Relaxed structures: Fm-3m Au(110) on R-3m KHoS2(10-14)

3 cells of Au(110) on 1 of KHoS2(10-14), with [001] along [1-210]; the film is strained by −1.2% and −2.7% in the plane and +3.4% along its normal. The learned potential PET-MAD placed the film on the substrate, for up to three pairs of terminations. DFT then relaxed up to 6 Å on each side of the interface, with the rest of the substrate held and the rest of the film rigid, and the same atoms of each slab alone.

The interface (24 Au, 7 Ho, 7 K and 14 S atoms), relaxed in r2SCAN+rVV10:
52
Lattice="3.9996 0 0 0 8.6145 0 0 0 44.8" pbc="T T F"
K 0.006 6.004 7.09
S 2.002 8.479 7.086
S 2.002 3.525 7.44
Ho 0 1.606 7.474
S 0.001 1.724 10.121
Ho 1.999 3.644 10.191
K 2.002 7.886 10.193
S 0 5.494 10.369
S 2 3.63 12.97
K 0 1.187 13.154
Ho 0 5.494 13.154
S 2 7.358 13.338
S 0 5.487 15.894
K 2 3.044 16.078
Ho 2 7.351 16.078
S 0 0.601 16.262
S 2 7.344 18.818
Ho 0 0.593 19.002
K 0 4.901 19.002
S 2 2.458 19.185
S 0.003 0.585 21.743
Ho 2.003 2.447 21.918
K 2.004 6.757 21.872
S 0.004 4.296 22.14
S 2.004 2.45 24.645
S 2.005 6.144 24.812
Ho 0.005 4.324 24.882
K 0.011 0.02 24.952
Au 2.037 2.751 27.164
Au 2.036 5.702 27.215
Au 2.031 8.539 27.535
Au 0.033 4.217 28.578
Au 0.033 1.395 28.723
Au 0.033 7.076 28.762
Au 2.033 2.804 30.15
Au 2.033 5.631 30.139
Au 2.033 8.534 30.347
Au 0.034 1.389 31.738
Au 0.035 4.224 31.71
Au 0.035 7.058 31.749
Au 2.036 2.788 33.247
Au 2.036 5.66 33.247
Au 2.036 8.531 33.247
Au 0.035 1.354 34.733
Au 0.035 4.226 34.733
Au 0.035 7.097 34.733
Au 2.036 2.787 36.322
Au 2.036 5.659 36.322
Au 2.036 8.53 36.322
Au 0.039 1.351 37.682
Au 0.039 4.223 37.682
Au 0.039 7.094 37.682

The slab of R-3m KHoS2(10-14) alone (7 Ho, 7 K and 14 S atoms), relaxed in r2SCAN+rVV10:
28
Lattice="3.9996 0 0 0 8.6145 0 0 0 32" pbc="T T F"
K 0.006 6.004 7.012
S 2.002 8.479 7.008
Ho 0 1.606 7.396
S 2.002 3.525 7.362
S 0.001 1.724 10.043
Ho 1.999 3.644 10.113
K 2.002 7.886 10.115
S 0 5.494 10.291
S 2 3.63 12.892
K 0 1.187 13.076
Ho 0 5.494 13.076
S 2 7.358 13.259
S 0 5.487 15.816
K 2 3.044 16
Ho 2 7.351 16
S 0 0.601 16.183
S 2 7.344 18.74
Ho 0 0.593 18.924
K 0 4.901 18.924
S 2 2.458 19.107
S 0.001 0.6 21.691
Ho 2.001 2.434 21.865
S 0.001 4.34 21.946
K 2.002 6.811 21.865
S 2.001 2.56 24.602
Ho 0.001 4.458 24.558
K 0.002 0.075 24.974
S 2.001 6.186 24.958

The strained slab of Fm-3m Au(110) alone (24 Au atoms), relaxed in r2SCAN+rVV10:
24
Lattice="3.9996 0 0 0 8.6145 0 0 0 24" pbc="T T F"
Au 2.038 2.796 6.894
Au 2.038 5.667 6.894
Au 2.038 8.539 6.894
Au 0.038 1.36 8.224
Au 0.038 4.232 8.224
Au 0.038 7.103 8.225
Au 2.037 2.796 9.777
Au 2.037 5.667 9.777
Au 2.037 8.539 9.777
Au 0.037 1.36 11.244
Au 0.037 4.232 11.244
Au 0.037 7.103 11.245
Au 2.037 2.796 12.763
Au 2.037 5.668 12.763
Au 2.037 8.539 12.763
Au 0.036 1.362 14.249
Au 0.036 4.233 14.249
Au 0.036 7.105 14.249
Au 2.037 2.795 15.839
Au 2.037 5.667 15.839
Au 2.037 8.538 15.839
Au 0.04 1.359 17.198
Au 0.04 4.23 17.198
Au 0.04 7.102 17.198
